Relaxed structures: Fm-3m YN(100) on P-4m2 AlInP2(001) [zincblende (100)]

5 cells of YN(100) on 4 of AlInP2(001), with [031] along [010]; the film is strained by +3.5% and +3.5% in the plane and −1.4% along its normal. The learned potential PET-MAD placed the film on the substrate, for up to three pairs of terminations. DFT then relaxed up to 6 Å on each side of the interface, with the rest of the substrate held and the rest of the film rigid, and the same atoms of each slab alone.

The strained slab of Fm-3m YN(100) alone (50 N and 50 Y atoms), relaxed in r2SCAN+rVV10:
100
Lattice="0 7.9992 0 -7.9992 0 0 0 0 34.56" pbc="T T F"
Y -1.186 0.395 6.516
N -3.604 1.2 6.549
Y -5.987 1.993 6.516
N -0.403 2.802 6.549
Y -2.788 3.595 6.516
N -5.202 4.402 6.549
Y -7.587 5.193 6.516
N -2.003 6.001 6.549
Y -4.386 6.795 6.516
N -6.803 7.603 6.549
N -1.193 0.398 8.828
Y -3.591 1.196 8.848
N -5.993 1.997 8.828
Y -0.391 2.795 8.848
N -2.793 3.597 8.828
Y -5.19 4.396 8.847
N -7.592 5.197 8.828
Y -1.99 5.996 8.848
N -4.393 6.797 8.828
Y -6.79 7.596 8.848
Y -1.192 0.398 11.257
N -3.592 1.198 11.257
Y -5.991 1.998 11.257
N -0.392 2.798 11.257
Y -2.792 3.598 11.257
N -5.191 4.397 11.257
Y -7.591 5.197 11.257
N -1.992 5.997 11.257
Y -4.392 6.797 11.257
N -6.791 7.597 11.257
N -1.192 0.398 13.666
Y -3.592 1.198 13.666
N -5.991 1.998 13.666
Y -0.392 2.798 13.666
N -2.792 3.598 13.666
Y -5.191 4.397 13.666
N -7.591 5.197 13.666
Y -1.992 5.997 13.666
N -4.392 6.797 13.666
Y -6.791 7.597 13.666
Y -1.192 0.398 16.076
N -3.592 1.198 16.076
Y -5.991 1.998 16.076
N -0.392 2.798 16.076
Y -2.792 3.598 16.076
N -5.191 4.397 16.076
Y -7.591 5.197 16.076
N -1.992 5.997 16.076
Y -4.392 6.797 16.076
N -6.791 7.597 16.076
N -1.192 0.398 18.486
Y -3.592 1.198 18.486
N -5.991 1.998 18.486
Y -0.392 2.798 18.486
N -2.792 3.598 18.486
Y -5.191 4.397 18.486
N -7.591 5.197 18.486
Y -1.992 5.997 18.486
N -4.392 6.797 18.486
Y -6.791 7.597 18.486
Y -1.192 0.398 20.896
N -3.592 1.198 20.896
Y -5.991 1.998 20.896
N -0.392 2.798 20.896
Y -2.792 3.598 20.896
N -5.191 4.397 20.896
Y -7.591 5.197 20.896
N -1.992 5.997 20.896
Y -4.392 6.797 20.896
N -6.791 7.597 20.896
N -1.192 0.398 23.305
Y -3.592 1.198 23.305
N -5.991 1.998 23.305
Y -0.392 2.798 23.305
N -2.792 3.598 23.305
Y -5.191 4.397 23.305
N -7.591 5.197 23.305
Y -1.992 5.997 23.305
N -4.392 6.797 23.305
Y -6.791 7.597 23.305
Y -1.188 0.398 25.723
N -3.597 1.195 25.739
Y -5.987 1.998 25.723
N -0.398 2.795 25.739
Y -2.788 3.598 25.723
N -5.197 4.395 25.739
Y -7.587 5.197 25.723
N -1.997 5.995 25.739
Y -4.388 6.797 25.723
N -6.797 7.595 25.739
N -1.197 0.393 28.029
N -5.997 1.993 28.029
N -2.797 3.593 28.029
N -7.597 5.193 28.029
N -4.397 6.793 28.029
Y -3.592 1.193 28.053
Y -0.392 2.793 28.053
Y -5.191 4.393 28.053
Y -1.992 5.992 28.053
Y -6.791 7.592 28.053
